Relaxed structures: P6222 NbGe2(10-11) on Cmcm TlI(010)

3 cells of NbGe2(10-11) on 5 of TlI(010), with [01-1-1] along [201]; the film is strained by +4.4% and −3.7% in the plane and +0.1% along its normal. The learned potential PET-MAD placed the film on the substrate, for up to three pairs of terminations. DFT then relaxed up to 6 Å on each side of the interface, with the rest of the substrate held and the rest of the film rigid, and the same atoms of each slab alone.

The interface (72 Ge, 30 I, 36 Nb and 30 Tl atoms), relaxed in r2SCAN+rVV10:
168
Lattice="-9.1852 5.2152 0 -4.5926 -10.4305 0 0 0 46.08" pbc="T T F"
Tl -6.891 -6.531 6.791
Tl -11.484 -1.316 6.791
Tl -6.891 -1.316 6.791
Tl -2.298 -1.316 6.791
Tl -6.891 3.899 6.791
I -4.598 -9.131 7.149
I -9.191 -3.915 7.149
I -4.598 -3.915 7.149
I -9.191 1.3 7.149
I -4.598 1.3 7.149
I -11.475 -6.515 10.101
I -6.882 -6.515 10.101
I -11.475 -1.299 10.101
I -6.882 -1.299 10.101
I -2.289 -1.299 10.101
Tl -4.592 -9.124 10.464
Tl -9.184 -3.909 10.464
Tl -4.592 -3.909 10.464
Tl -9.184 1.306 10.464
Tl -4.592 1.306 10.464
Tl -9.185 -6.519 13.202
Tl -4.593 -6.519 13.202
Tl -9.185 -1.304 13.202
Tl -4.593 -1.304 13.202
Tl -9.185 3.911 13.202
I -11.482 -3.911 13.601
I -6.889 -3.911 13.601
I -2.296 -3.911 13.601
I -6.889 1.304 13.601
I -2.296 1.304 13.601
I -9.185 -6.519 16.524
I -4.593 -6.519 16.524
I -9.185 -1.304 16.524
I -4.593 -1.304 16.524
I -9.185 3.911 16.524
Tl -11.482 -3.911 16.922
Tl -6.889 -3.911 16.922
Tl -2.296 -3.911 16.922
Tl -6.889 1.304 16.922
Tl -2.296 1.304 16.922
Tl -6.875 -6.504 19.499
Tl -11.526 -6.352 19.52
Tl -11.344 -1.382 19.583
Tl -2.509 -1.233 19.589
I -4.48 -4.098 19.884
I -9.241 1.433 19.903
I -4.671 -9.072 19.957
I -4.677 1.574 20.004
I -9.008 -3.827 20.071
Tl -6.696 -1.192 20.154
I -11.436 -5.949 22.727
I -4.169 -1.31 22.674
Tl -6.033 -4.042 23.009
Tl -1.712 -3.591 23.031
Tl -0.811 -0.218 23.094
I -11.939 -1.497 23.209
I -6.526 -7.566 23.298
I -7.973 -0.105 23.339
Tl -5.133 1.749 23.473
Tl -9.241 -3.455 23.628
Ge -4.319 -4.33 25.46
Ge -8.963 2.612 25.517
Ge -8.912 -6.037 25.556
Ge -11.222 -3.742 26.045
Ge -6.63 -2.003 26.008
Ge -2.073 -0.254 25.991
Nb -7.087 -8.075 26.072
Nb -11.723 -1.147 26.08
Nb -7.154 0.577 26.067
Nb -11.525 -6.34 26.721
Nb -6.942 -4.573 26.759
Nb -2.346 -2.86 26.753
Ge -5.076 -6.409 26.909
Ge -9.693 0.497 26.908
Ge -5.084 2.239 26.889
Nb -4.47 -9.02 27.298
Nb -9.062 -2.085 27.32
Nb -4.468 -0.342 27.275
Ge -4.882 -2.986 27.679
Ge -9.479 3.99 27.681
Ge -9.478 -4.712 27.755
Ge -7.68 -6.583 28.381
Ge -3.091 -4.847 28.384
Ge -7.681 2.12 28.376
Ge -11.577 -2.224 28.473
Ge -6.981 -0.482 28.455
Ge -2.386 1.248 28.466
Ge -12.021 -4.811 29.083
Ge -7.411 -3.061 29.092
Ge -2.84 -1.329 29.084
Ge -4.876 -7.494 29.543
Ge -9.464 -0.544 29.547
Ge -4.878 1.194 29.537
Nb -10.199 -6.656 29.581
Nb -5.601 -4.914 29.576
Nb -10.195 2.045 29.566
Nb -9.928 -3.181 30.279
Nb -5.338 -1.433 30.281
Nb -0.744 0.302 30.272
Ge -8.106 -5.023 30.813
Ge -3.517 -3.283 30.81
Nb -7.407 1.052 30.847
Ge -8.111 3.665 30.811
Nb -7.407 -7.638 30.852
Nb -2.814 -5.896 30.854
Ge -12.474 -3.346 31.425
Ge -7.881 -1.607 31.425
Ge -3.288 0.131 31.425
Ge -5.355 -6.028 32.041
Ge -10.668 -5.16 32.004
Ge -6.076 -3.422 32.004
Ge -1.483 -1.683 32.004
Ge -9.947 0.926 32.041
Ge -5.355 2.664 32.041
Ge -5.811 -8.654 32.684
Ge -10.404 -1.701 32.684
Ge -5.811 0.038 32.684
Ge -7.837 -6.141 33.218
Nb -13.166 -5.276 33.248
Ge -3.245 -4.402 33.218
Nb -8.574 -3.537 33.248
Nb -3.981 -1.799 33.248
Ge -7.837 2.551 33.218
Nb -3.733 -7.034 33.859
Nb -8.325 -0.081 33.859
Nb -3.733 1.658 33.859
Nb -10.361 -6.271 34.44
Nb -5.769 -4.532 34.44
Ge -11.064 -3.632 34.446
Ge -6.471 -1.894 34.446
Ge -1.879 -0.155 34.446
Nb -10.361 2.422 34.44
Ge -6.254 -7.153 35.087
Ge -10.846 -0.199 35.087
Ge -6.254 1.54 35.087
Ge -4.458 -8.978 35.62
Ge -9.051 -2.025 35.62
Ge -4.458 -0.286 35.62
Ge -8.32 -4.645 35.67
Ge -3.727 -2.907 35.67
Ge -8.32 4.047 35.67
Ge -8.79 -7.244 36.399
Ge -4.198 -5.506 36.399
Ge -8.79 1.448 36.399
Nb -11.56 -2.173 36.769
Nb -6.968 -0.434 36.769
Nb -2.375 1.304 36.769
Ge -10.839 -4.759 36.879
Ge -6.246 -3.021 36.879
Ge -1.654 -1.282 36.879
Nb -6.698 -5.649 37.51
Nb -2.106 -3.911 37.51
Nb -6.698 3.043 37.51
Nb -13.386 -4.866 38.01
Nb -8.794 -3.127 38.01
Nb -4.201 -1.389 38.01
Ge -4.797 -7.502 38.065
Ge -9.389 -0.549 38.065
Ge -4.797 1.19 38.065
Ge -9.27 -5.766 38.716
Ge -4.678 -4.028 38.716
Ge -9.27 2.926 38.716
Ge -6.942 -7.789 39.314
Ge -11.22 -3.574 39.266
Ge -6.628 -1.835 39.266
Ge -11.535 -0.835 39.314
Ge -2.035 -0.097 39.266
Ge -6.942 0.903 39.314

The strained slab of P6222 NbGe2(10-11) alone (72 Ge and 36 Nb atoms), relaxed in r2SCAN+rVV10:
108
Lattice="-9.1852 5.2152 0 -4.5926 -10.4305 0 0 0 26.88" pbc="T T F"
Ge -8.941 -6.083 6.529
Ge -4.345 -4.354 6.537
Ge -8.938 2.604 6.539
Ge -11.266 -3.692 7.008
Ge -6.674 -1.953 7.012
Ge -2.073 -0.21 7.02
Nb -7.136 -8.057 7.201
Nb -11.726 -1.111 7.2
Nb -7.136 0.628 7.2
Nb -11.535 -6.295 7.781
Nb -6.944 -4.562 7.78
Nb -2.349 -2.819 7.783
Ge -5.096 -6.406 7.95
Ge -9.689 0.549 7.947
Ge -5.095 2.288 7.945
Nb -4.474 -8.994 8.339
Nb -9.07 -2.039 8.339
Nb -4.475 -0.302 8.338
Ge -9.485 -4.685 8.708
Ge -4.893 -2.948 8.704
Ge -9.484 4.007 8.706
Ge -7.696 -6.527 9.446
Ge -3.102 -4.789 9.444
Ge -7.693 2.164 9.445
Ge -11.58 -2.193 9.528
Ge -6.985 -0.453 9.528
Ge -2.396 1.288 9.528
Ge -12.027 -4.774 10.13
Ge -7.435 -3.036 10.127
Ge -2.843 -1.296 10.131
Ge -4.879 -7.459 10.597
Nb -10.204 -6.606 10.628
Nb -5.611 -4.866 10.628
Ge -9.471 -0.507 10.599
Ge -4.88 1.231 10.597
Nb -10.205 2.086 10.627
Nb -9.939 -3.144 11.334
Nb -5.345 -1.405 11.334
Nb -0.753 0.333 11.333
Nb -7.409 -7.604 11.904
Nb -2.817 -5.864 11.904
Ge -8.118 -4.989 11.864
Ge -3.526 -3.251 11.864
Nb -7.41 1.089 11.903
Ge -8.12 3.703 11.864
Ge -12.481 -3.312 12.479
Ge -7.888 -1.574 12.479
Ge -3.295 0.164 12.479
Ge -5.362 -5.995 13.095
Ge -10.675 -5.127 13.058
Ge -6.083 -3.389 13.058
Ge -1.49 -1.65 13.058
Ge -9.954 0.959 13.095
Ge -5.362 2.698 13.095
Ge -5.818 -8.621 13.738
Ge -10.411 -1.667 13.738
Ge -5.818 0.071 13.738
Ge -7.844 -6.107 14.272
Nb -13.173 -5.242 14.303
Ge -3.252 -4.369 14.272
Nb -8.581 -3.504 14.303
Nb -3.988 -1.765 14.303
Ge -7.844 2.585 14.272
Nb -3.74 -7.001 14.913
Nb -8.332 -0.047 14.913
Nb -3.74 1.691 14.913
Nb -10.368 -6.237 15.494
Nb -5.776 -4.499 15.494
Ge -11.071 -3.599 15.5
Ge -6.478 -1.86 15.5
Ge -1.886 -0.122 15.5
Nb -10.368 2.455 15.494
Ge -6.261 -7.119 16.141
Ge -10.853 -0.166 16.141
Ge -6.261 1.573 16.141
Ge -4.465 -8.945 16.674
Ge -8.327 -4.612 16.724
Ge -3.734 -2.873 16.724
Ge -9.058 -1.991 16.674
Ge -4.465 -0.253 16.674
Ge -8.327 4.08 16.724
Ge -8.797 -7.211 17.453
Ge -4.205 -5.473 17.453
Ge -8.797 1.481 17.453
Nb -11.567 -2.139 17.823
Nb -6.975 -0.401 17.823
Nb -2.382 1.338 17.823
Ge -10.846 -4.726 17.933
Ge -6.253 -2.987 17.933
Ge -1.661 -1.249 17.933
Nb -6.705 -5.616 18.564
Nb -2.113 -3.877 18.564
Nb -6.705 3.076 18.564
Ge -4.804 -7.469 19.119
Nb -13.393 -4.832 19.064
Nb -8.801 -3.094 19.064
Nb -4.208 -1.356 19.064
Ge -9.396 -0.515 19.119
Ge -4.804 1.223 19.119
Ge -9.277 -5.733 19.77
Ge -4.685 -3.994 19.77
Ge -9.277 2.959 19.77
Ge -11.227 -3.54 20.32
Ge -6.635 -1.802 20.32
Ge -2.042 -0.064 20.32
Ge -6.949 -7.755 20.368
Ge -11.542 -0.802 20.368
Ge -6.949 0.937 20.368

The interface (72 Ge, 30 I, 36 Nb and 30 Tl atoms), relaxed in r2SCAN+rVV10:
168
Lattice="-9.1852 5.2152 0 -4.5926 -10.4305 0 0 0 48" pbc="T T F"
Tl -6.891 -6.531 7.414
Tl -11.484 -1.316 7.414
Tl -6.891 -1.316 7.414
Tl -2.298 -1.316 7.414
Tl -6.891 3.899 7.414
I -4.598 -9.131 7.773
I -9.191 -3.915 7.773
I -4.598 -3.915 7.773
I -9.191 1.3 7.773
I -4.598 1.3 7.773
I -11.475 -6.515 10.725
I -6.882 -6.515 10.725
I -11.475 -1.299 10.725
I -6.882 -1.299 10.725
I -2.289 -1.299 10.725
Tl -4.592 -9.124 11.087
Tl -9.184 -3.909 11.087
Tl -4.592 -3.909 11.087
Tl -9.184 1.306 11.087
Tl -4.592 1.306 11.087
Tl -9.185 -6.519 13.826
Tl -4.593 -6.519 13.826
Tl -9.185 -1.304 13.826
Tl -4.593 -1.304 13.826
Tl -9.185 3.911 13.826
I -11.482 -3.911 14.224
I -6.889 -3.911 14.224
I -2.296 -3.911 14.224
I -6.889 1.304 14.224
I -2.296 1.304 14.224
I -9.185 -6.519 17.147
I -4.593 -6.519 17.147
I -9.185 -1.304 17.147
I -4.593 -1.304 17.147
I -9.185 3.911 17.147
Tl -11.482 -3.911 17.546
Tl -6.889 -3.911 17.546
Tl -2.296 -3.911 17.546
Tl -6.889 1.304 17.546
Tl -2.296 1.304 17.546
Tl -2.303 -1.276 20.08
Tl -6.891 3.91 20.143
Tl -6.898 -1.264 20.226
Tl -11.507 -1.306 20.331
Tl -6.87 -6.54 20.374
I -9.189 -3.929 20.62
I -4.617 -3.888 20.566
I -4.569 -9.141 20.731
I -9.202 1.322 20.654
I -4.593 1.307 20.683
I -2.272 -1.301 23.321
I -6.995 -1.292 23.547
I -6.837 3.732 23.487
I -11.555 -1.233 23.689
I -6.879 -6.453 23.78
Tl -4.599 -3.825 23.919
Tl -9.353 -3.883 23.961
Tl -9.22 1.268 24.007
Tl -4.553 1.161 24.134
Tl -4.622 -9.044 24.197
Ge -11.738 -5.871 26.336
Ge -7.068 -4.311 26.39
Ge -2.547 -2.261 26.377
Ge -11.445 -2.987 26.907
Ge -6.827 -1.173 26.907
Ge -2.227 0.531 26.896
Ge -9.17 -7.489 27.319
Ge -4.576 -5.772 27.294
Ge -9.141 1.207 27.348
Nb -9.487 -4.863 27.528
Nb -4.878 -3.14 27.493
Nb -9.463 3.848 27.55
Nb -4.782 -8.296 28.14
Nb -4.77 0.395 28.11
Nb -9.366 -1.328 28.157
Ge -7.508 -3.118 28.641
Ge -12.099 -4.851 28.706
Ge -2.912 -1.371 28.726
Nb -6.891 -5.812 28.777
Nb -2.289 -4.064 28.768
Nb -6.892 2.901 28.766
Ge -7.337 -8.429 29.133
Ge -11.924 -1.464 29.133
Ge -7.322 0.282 29.149
Ge -10.102 -3.32 29.837
Ge -5.516 -1.59 29.824
Ge -0.917 0.16 29.845
Ge -9.396 -5.978 29.889
Ge -4.803 -4.244 29.869
Ge -9.399 2.717 29.901
Ge -5.225 -6.825 30.523
Ge -9.82 0.133 30.522
Ge -5.227 1.871 30.513
Ge -11.864 -6.032 31.085
Ge -7.273 -4.286 31.073
Nb -12.583 -3.407 31.075
Ge -2.683 -2.555 31.089
Nb -7.991 -1.667 31.067
Nb -3.401 0.073 31.081
Nb -7.747 -6.909 31.728
Nb -3.155 -5.171 31.716
Nb -7.746 1.774 31.725
Ge -5.916 -8.738 32.299
Nb -9.8 -4.417 32.298
Nb -5.207 -2.679 32.298
Ge -10.509 -1.784 32.299
Nb -0.615 -0.94 32.298
Ge -5.916 -0.046 32.299
Ge -10.273 -7.082 32.901
Ge -5.681 -5.343 32.901
Ge -10.273 1.61 32.901
Ge -3.875 -7.158 33.48
Ge -12.339 -4.549 33.517
Ge -7.747 -2.81 33.517
Ge -3.154 -1.072 33.517
Ge -8.468 -0.204 33.48
Ge -3.875 1.534 33.48
Ge -8.204 -5.436 34.16
Ge -3.611 -3.698 34.16
Ge -8.204 3.256 34.16
Nb -6.373 -7.273 34.725
Ge -10.229 -2.923 34.694
Ge -5.637 -1.185 34.694
Nb -10.966 -0.319 34.725
Ge -1.044 0.554 34.694
Nb -6.373 1.419 34.725
Nb -10.722 -5.546 35.316
Nb -6.129 -3.808 35.316
Nb -1.536 -2.069 35.316
Ge -8.867 -7.349 35.9
Ge -4.274 -5.611 35.9
Nb -12.741 -3.06 35.926
Nb -8.148 -1.322 35.926
Nb -3.556 0.417 35.926
Ge -8.867 1.343 35.9
Ge -8.655 -3.946 36.568
Ge -4.063 -2.208 36.568
Ge -8.655 4.746 36.568
Ge -6.122 -8.392 37.135
Ge -6.848 -5.754 37.089
Ge -2.255 -4.016 37.089
Ge -10.714 -1.438 37.135
Ge -6.122 0.3 37.135
Ge -6.848 2.938 37.089
Ge -11.163 -4.085 37.919
Ge -6.571 -2.347 37.919
Ge -1.978 -0.608 37.919
Ge -4.02 -6.778 38.243
Ge -8.612 0.176 38.243
Ge -4.02 1.914 38.243
Nb -9.37 -5.946 38.256
Nb -4.777 -4.207 38.256
Nb -9.37 2.746 38.256
Nb -4.478 -9.333 38.965
Nb -9.07 -2.38 38.965
Nb -4.478 -0.641 38.965
Nb -6.566 -6.832 39.468
Nb -11.158 0.122 39.468
Nb -6.566 1.86 39.468
Ge -12.092 -6.125 39.601
Ge -7.499 -4.386 39.601
Ge -2.907 -2.648 39.601
Ge -11.548 -2.627 40.155
Ge -6.956 -0.889 40.155
Ge -2.363 0.849 40.155
Ge -8.881 -7.651 40.606
Ge -4.288 -5.913 40.606
Ge -8.881 1.041 40.606

The strained slab of P6222 NbGe2(10-11) alone (72 Ge and 36 Nb atoms), relaxed in r2SCAN+rVV10:
108
Lattice="-9.1852 5.2152 0 -4.5926 -10.4305 0 0 0 28" pbc="T T F"
Ge -11.67 -5.854 6.877
Ge -7.077 -4.116 6.877
Ge -2.485 -2.378 6.877
Ge -11.414 -2.933 7.408
Ge -6.821 -1.195 7.409
Ge -2.229 0.544 7.408
Ge -9.124 -7.483 7.832
Ge -4.531 -5.745 7.832
Ge -9.124 1.209 7.832
Nb -9.436 -4.845 8.017
Nb -4.843 -3.107 8.017
Nb -9.436 3.847 8.017
Nb -4.757 -8.281 8.655
Nb -9.35 -1.327 8.655
Nb -4.757 0.411 8.655
Ge -12.072 -4.834 9.176
Ge -7.48 -3.095 9.176
Ge -2.887 -1.357 9.176
Nb -6.867 -5.795 9.267
Nb -2.274 -4.057 9.267
Nb -6.867 2.897 9.267
Ge -7.307 -8.411 9.645
Ge -11.899 -1.457 9.645
Ge -7.307 0.281 9.645
Ge -10.08 -3.309 10.341
Ge -5.488 -1.571 10.341
Ge -0.895 0.168 10.341
Ge -9.374 -5.964 10.385
Ge -4.782 -4.226 10.385
Ge -9.374 2.728 10.385
Ge -5.208 -6.808 11.026
Ge -9.8 0.146 11.026
Ge -5.208 1.884 11.026
Ge -11.842 -6.018 11.582
Ge -7.25 -4.279 11.582
Nb -12.564 -3.392 11.573
Ge -2.657 -2.541 11.582
Nb -7.971 -1.654 11.573
Nb -3.379 0.085 11.573
Nb -7.726 -6.899 12.225
Nb -3.134 -5.161 12.225
Nb -7.726 1.793 12.225
Ge -5.894 -8.727 12.799
Nb -9.778 -4.407 12.798
Nb -5.185 -2.668 12.798
Ge -10.487 -1.774 12.799
Nb -0.593 -0.93 12.798
Ge -5.894 -0.035 12.799
Ge -10.251 -7.071 13.401
Ge -5.658 -5.333 13.401
Ge -10.251 1.621 13.401
Ge -3.853 -7.147 13.98
Ge -12.317 -4.538 14.017
Ge -7.725 -2.8 14.017
Ge -3.132 -1.061 14.017
Ge -8.446 -0.194 13.98
Ge -3.853 1.545 13.98
Ge -8.181 -5.426 14.66
Ge -3.589 -3.688 14.66
Ge -8.181 3.266 14.66
Nb -6.351 -7.263 15.224
Ge -10.207 -2.913 15.194
Ge -5.615 -1.174 15.194
Nb -10.944 -0.309 15.224
Ge -1.022 0.564 15.194
Nb -6.351 1.429 15.224
Nb -10.7 -5.536 15.816
Nb -6.107 -3.797 15.816
Nb -1.514 -2.059 15.816
Ge -8.845 -7.339 16.4
Ge -4.252 -5.601 16.4
Nb -12.719 -3.05 16.426
Nb -8.126 -1.311 16.426
Nb -3.534 0.427 16.426
Ge -8.845 1.353 16.4
Ge -8.633 -3.936 17.068
Ge -4.041 -2.197 17.068
Ge -8.633 4.756 17.068
Ge -6.1 -8.382 17.635
Ge -6.825 -5.744 17.589
Ge -2.233 -4.006 17.589
Ge -10.692 -1.428 17.635
Ge -6.1 0.31 17.635
Ge -6.825 2.948 17.589
Ge -11.141 -4.075 18.419
Ge -6.549 -2.336 18.419
Ge -1.956 -0.598 18.419
Ge -3.998 -6.768 18.743
Ge -8.59 0.186 18.743
Ge -3.998 1.924 18.743
Nb -9.348 -5.935 18.756
Nb -4.755 -4.197 18.756
Nb -9.348 2.757 18.756
Nb -4.455 -9.323 19.465
Nb -9.048 -2.369 19.465
Nb -4.455 -0.631 19.465
Nb -6.544 -6.821 19.967
Nb -11.136 0.132 19.967
Nb -6.544 1.871 19.967
Ge -12.07 -6.114 20.101
Ge -7.477 -4.376 20.101
Ge -2.885 -2.638 20.101
Ge -11.526 -2.617 20.655
Ge -6.934 -0.879 20.655
Ge -2.341 0.86 20.655
Ge -8.859 -7.641 21.106
Ge -4.266 -5.902 21.106
Ge -8.859 1.051 21.106

The interface (72 Ge, 30 I, 36 Nb and 30 Tl atoms), relaxed in r2SCAN+rVV10:
168
Lattice="-9.1852 5.2152 0 -4.5926 -10.4305 0 0 0 48" pbc="T T F"
Tl -6.891 -6.531 7.386
Tl -11.484 -1.316 7.386
Tl -6.891 -1.316 7.386
Tl -2.298 -1.316 7.386
Tl -6.891 3.899 7.386
I -4.598 -9.131 7.744
I -9.191 -3.915 7.744
I -4.598 -3.915 7.744
I -9.191 1.3 7.744
I -4.598 1.3 7.744
I -11.475 -6.515 10.696
I -6.882 -6.515 10.696
I -11.475 -1.299 10.696
I -6.882 -1.299 10.696
I -2.289 -1.299 10.696
Tl -4.592 -9.124 11.059
Tl -9.184 -3.909 11.059
Tl -4.592 -3.909 11.059
Tl -9.184 1.306 11.059
Tl -4.592 1.306 11.059
Tl -9.185 -6.519 13.797
Tl -4.593 -6.519 13.797
Tl -9.185 -1.304 13.797
Tl -4.593 -1.304 13.797
Tl -9.185 3.911 13.797
I -11.482 -3.911 14.196
I -6.889 -3.911 14.196
I -2.296 -3.911 14.196
I -6.889 1.304 14.196
I -2.296 1.304 14.196
I -9.185 -6.519 17.119
I -4.593 -6.519 17.119
I -9.185 -1.304 17.119
I -4.593 -1.304 17.119
I -9.185 3.911 17.119
Tl -11.482 -3.911 17.517
Tl -6.889 -3.911 17.517
Tl -2.296 -3.911 17.517
Tl -6.889 1.304 17.517
Tl -2.296 1.304 17.517
Tl -6.886 -6.508 20.223
Tl -11.497 -6.442 20.231
Tl -11.471 -1.357 20.233
Tl -6.908 -1.312 20.281
Tl -2.28 -1.245 20.269
I -9.186 1.317 20.438
I -4.559 -3.9 20.507
I -4.619 1.338 20.484
I -4.61 -9.098 20.733
I -9.166 -3.906 20.692
I -6.897 -6.497 23.539
I -11.542 -6.468 23.557
I -11.482 -1.298 23.567
I -2.387 -1.21 23.637
Tl -4.634 -3.882 23.731
I -6.919 -1.292 23.656
Tl -4.715 1.349 23.741
Tl -9.301 1.38 23.701
Tl -4.664 -9.123 24.1
Tl -9.227 -3.864 24.057
Ge -4.211 -6.635 26.638
Ge -8.668 0.198 26.737
Ge -8.942 -5.906 26.78
Ge -4.393 -4.101 26.794
Ge -4.097 1.983 26.753
Ge -8.952 2.796 26.801
Ge -13.311 -4.405 27.445
Ge -8.717 -2.646 27.43
Ge -4.134 -0.929 27.467
Ge -6.362 -7.198 27.888
Ge -10.946 -0.227 27.87
Ge -6.361 1.484 27.87
Nb -11.419 -6.33 28.02
Nb -6.822 -4.581 28.038
Nb -2.247 -2.842 28.031
Nb -11.321 -2.782 28.615
Nb -6.72 -1.056 28.642
Nb -2.139 0.696 28.636
Ge -9.43 -4.622 29.076
Ge -4.843 -2.891 29.119
Ge -9.435 4.067 29.092
Nb -8.721 -7.254 29.335
Nb -4.127 -5.507 29.322
Nb -8.727 1.437 29.327
Ge -4.64 -8.163 29.717
Ge -9.239 -1.217 29.714
Ge -4.646 0.531 29.74
Ge -6.681 -5.664 30.417
Ge -11.977 -4.771 30.351
Ge -2.09 -3.926 30.413
Ge -7.4 -3.042 30.361
Ge -2.802 -1.296 30.361
Ge -6.685 3.028 30.412
Ge -7.111 -8.265 31.093
Ge -11.705 -1.314 31.084
Ge -7.117 0.423 31.088
Ge -9.16 -5.726 31.597
Ge -4.566 -3.991 31.603
Nb -9.891 -3.131 31.614
Nb -5.3 -1.392 31.619
Nb -0.702 0.349 31.61
Ge -9.157 2.965 31.599
Nb -5.061 -6.625 32.251
Nb -9.653 0.328 32.251
Nb -5.061 2.067 32.251
Nb -11.691 -5.851 32.84
Nb -7.098 -4.112 32.84
Ge -12.4 -3.218 32.841
Nb -2.506 -2.374 32.84
Ge -7.807 -1.48 32.841
Ge -3.214 0.259 32.841
Ge -7.571 -6.777 33.444
Ge -2.979 -5.039 33.444
Ge -7.571 1.915 33.444
Ge -5.766 -8.592 34.023
Ge -10.359 -1.638 34.023
Ge -5.766 0.1 34.023
Ge -9.638 -4.244 34.06
Ge -5.045 -2.506 34.06
Ge -0.452 -0.767 34.06
Ge -10.094 -6.87 34.703
Ge -5.502 -5.132 34.703
Ge -10.094 1.822 34.703
Ge -12.12 -4.357 35.236
Ge -7.528 -2.619 35.236
Ge -2.935 -0.88 35.236
Nb -3.672 -6.969 35.267
Nb -8.264 -0.015 35.267
Nb -3.672 1.724 35.267
Nb -8.01 -5.238 35.856
Nb -3.418 -3.499 35.856
Nb -8.01 3.454 35.856
Nb -5.458 -9.71 36.454
Ge -6.142 -7.066 36.532
Nb -10.051 -2.756 36.454
Nb -5.458 -1.018 36.454
Ge -10.735 -0.113 36.532
Ge -6.142 1.626 36.532
Ge -10.543 -5.364 37.088
Ge -5.951 -3.625 37.088
Ge -1.358 -1.887 37.088
Ge -8.709 -7.153 37.599
Ge -4.116 -5.415 37.599
Ge -8.709 1.539 37.599
Ge -12.591 -2.825 37.657
Ge -7.998 -1.087 37.657
Ge -3.406 0.651 37.657
Ge -13.063 -5.398 38.498
Ge -8.47 -3.659 38.498
Ge -3.877 -1.921 38.498
Nb -6.643 -5.564 38.832
Nb -2.051 -3.826 38.832
Nb -6.643 3.128 38.832
Ge -5.986 -8.096 39.197
Ge -10.579 -1.142 39.197
Ge -5.986 0.596 39.197
Nb -10.983 -3.796 39.465
Nb -6.391 -2.058 39.465
Nb -1.798 -0.319 39.465
Nb -3.936 -6.519 39.903
Nb -8.529 0.435 39.903
Nb -3.936 2.173 39.903
Ge -9.277 -5.742 40.065
Ge -4.684 -4.003 40.065
Ge -9.277 2.95 40.065
Ge -4.269 -9.146 40.676
Ge -8.861 -2.192 40.676
Ge -4.269 -0.454 40.676

The strained slab of P6222 NbGe2(10-11) alone (72 Ge and 36 Nb atoms), relaxed in r2SCAN+rVV10:
108
Lattice="-9.1852 5.2152 0 -4.5926 -10.4305 0 0 0 26.88" pbc="T T F"
Ge -4.203 -6.619 6.378
Ge -8.796 0.336 6.377
Ge -4.205 2.075 6.377
Ge -8.982 -5.821 6.463
Ge -4.388 -4.084 6.463
Ge -8.981 2.87 6.463
Ge -13.326 -4.337 7.189
Ge -8.734 -2.599 7.189
Ge -4.141 -0.86 7.189
Ge -6.399 -7.16 7.574
Ge -10.992 -0.207 7.574
Ge -6.401 1.531 7.573
Nb -11.438 -6.283 7.727
Nb -6.846 -4.544 7.727
Nb -2.253 -2.806 7.726
Nb -11.34 -2.742 8.341
Nb -6.747 -1.004 8.341
Nb -2.154 0.735 8.341
Ge -9.458 -4.59 8.787
Ge -4.865 -2.852 8.786
Ge -9.458 4.102 8.786
Nb -8.744 -7.207 9.021
Nb -4.152 -5.469 9.021
Nb -8.745 1.485 9.021
Ge -4.673 -8.111 9.436
Ge -9.265 -1.157 9.436
Ge -4.673 0.582 9.436
Ge -6.705 -5.615 10.113
Ge -12.009 -4.726 10.063
Ge -2.113 -3.877 10.113
Ge -7.416 -2.988 10.063
Ge -2.823 -1.249 10.063
Ge -6.705 3.076 10.113
Ge -7.14 -8.214 10.796
Ge -11.732 -1.261 10.796
Ge -7.14 0.478 10.796
Ge -9.182 -5.68 11.299
Ge -4.589 -3.941 11.299
Nb -9.916 -3.082 11.317
Nb -5.323 -1.344 11.317
Nb -0.731 0.395 11.317
Ge -9.182 3.012 11.299
Nb -5.085 -6.577 11.954
Nb -9.678 0.377 11.954
Nb -5.085 2.115 11.954
Nb -11.715 -5.802 12.543
Nb -7.123 -4.064 12.543
Ge -12.424 -3.17 12.545
Nb -2.53 -2.326 12.543
Ge -7.831 -1.431 12.545
Ge -3.239 0.307 12.545
Ge -7.596 -6.729 13.147
Ge -3.003 -4.99 13.147
Ge -7.596 1.963 13.147
Ge -5.79 -8.543 13.726
Ge -10.383 -1.59 13.726
Ge -5.79 0.149 13.726
Ge -9.662 -4.196 13.763
Ge -5.069 -2.457 13.763
Ge -0.477 -0.719 13.763
Ge -10.119 -6.822 14.406
Ge -5.526 -5.083 14.406
Ge -10.119 1.87 14.406
Ge -12.145 -4.308 14.94
Ge -7.552 -2.57 14.94
Ge -2.959 -0.832 14.94
Nb -3.696 -6.92 14.97
Nb -8.289 0.034 14.97
Nb -3.696 1.772 14.97
Nb -8.035 -5.189 15.559
Nb -3.442 -3.451 15.559
Nb -8.035 3.503 15.559
Nb -5.483 -9.661 16.157
Ge -6.167 -7.018 16.235
Nb -10.075 -2.707 16.157
Nb -5.483 -0.969 16.157
Ge -10.759 -0.064 16.235
Ge -6.167 1.674 16.235
Ge -10.568 -5.315 16.791
Ge -5.975 -3.577 16.791
Ge -1.383 -1.838 16.791
Ge -8.733 -7.105 17.302
Ge -4.141 -5.366 17.302
Ge -8.733 1.587 17.302
Ge -12.615 -2.777 17.36
Ge -8.023 -1.038 17.36
Ge -3.43 0.7 17.36
Ge -13.087 -5.349 18.202
Ge -8.494 -3.611 18.202
Ge -3.902 -1.872 18.202
Nb -6.668 -5.516 18.535
Nb -2.075 -3.777 18.535
Nb -6.668 3.176 18.535
Ge -6.01 -8.047 18.9
Ge -10.603 -1.094 18.9
Ge -6.01 0.645 18.9
Nb -11.008 -3.748 19.169
Nb -6.415 -2.009 19.169
Nb -1.822 -0.271 19.169
Nb -3.961 -6.47 19.607
Nb -8.553 0.484 19.607
Nb -3.961 2.222 19.607
Ge -9.301 -5.693 19.769
Ge -4.709 -3.955 19.769
Ge -9.301 2.999 19.769
Ge -4.293 -9.097 20.379
Ge -8.886 -2.144 20.379
Ge -4.293 -0.405 20.379
